Relaxed crystal structures

Ag9GaSe6 (P213), relaxed in r2SCAN:
{"group": "P2_13", "cell": {"a": 11.186}, "sites": [["Ag", "12b", 0.0175, 0.0224, 0.2187], ["Ag", "12b", 0.0742, 0.8833, 0.6793], ["Ag", "12b", 0.0816, 0.617, 0.7107], ["Ga", "4a", 0.7422, 0.7422, 0.7422], ["Se", "4a", 0.2243, 0.2243, 0.2243], ["Se", "4a", 0.6196, 0.6196, 0.6196], ["Se", "4a", 0.9861, 0.9861, 0.9861], ["Se", "12b", 0.115, 0.1236, 0.6501]]}

CuGa5Se8 (P-42m), relaxed in r2SCANh:
{"group": "P-42m", "cell": {"a": 5.455, "c": 11.198}, "sites": [["Cu", "1a", 0, 0, 0], ["Ga", "1b", 0.5, 0.5, 0.5], ["Ga", "4m", 0, 0.5, 0.2461], ["Se", "4n", 0.2356, 0.2356, 0.3838], ["Se", "4n", 0.2594, 0.2594, 0.8787]]}

Cd2Ga2Se5 (P21), relaxed in r2SCAN:
{"group": "P2_1", "cell": {"a": 7.104, "b": 6.629, "c": 10.673, "beta": 109.1}, "sites": [["Cd", "2a", 0.0671, 0, 0.3237], ["Cd", "2a", 0.1567, 0.5164, 0.1221], ["Ga", "2a", 0.35, 0.5162, 0.508], ["Ga", "2a", 0.4732, 0.0087, 0.1009], ["Se", "2a", 0.0552, 0.6032, 0.3303], ["Se", "2a", 0.1443, 0.1116, 0.1011], ["Se", "2a", 0.292, 0.6564, 0.7041], ["Se", "2a", 0.3575, 0.1486, 0.5289], ["Se", "2a", 0.5022, 0.6427, 0.104]]}

BaGa4Se7 (Pc), relaxed in r2SCAN:
{"group": "Pc", "cell": {"a": 7.697, "b": 6.58, "c": 14.876, "beta": 120.96}, "sites": [["Ba", "2a", 0, 0.1384, 0], ["Ga", "2a", 0.0746, 0.3517, 0.3194], ["Ga", "2a", 0.3307, 0.1285, 0.8238], ["Ga", "2a", 0.5555, 0.3439, 0.3043], ["Ga", "2a", 0.5667, 0.4807, 0.0454], ["Se", "2a", 0.238, 0.4066, 0.5027], ["Se", "2a", 0.2375, 0.4707, 0.7386], ["Se", "2a", 0.4644, 0.0185, 0.2243], ["Se", "2a", 0.5654, 0.1276, 0.0078], ["Se", "2a", 0.7463, 0.4696, 0.739], ["Se", "2a", 0.7783, 0.361, 0.4893], ["Se", "2a", 1.0023, -0.0041, 0.772]]}

CaGa2Se4 (Cccm), relaxed in r2SCAN:
{"group": "Cccm", "cell": {"a": 6.28, "b": 10.646, "c": 10.669}, "sites": [["Ca", "4a", 0, 0, 0.25], ["Ga", "8l", 0.0016, 0.2639, 0], ["Se", "8k", 0.25, 0.25, 0.1729], ["Se", "8l", 0.2288, 0.9219, 0]]}
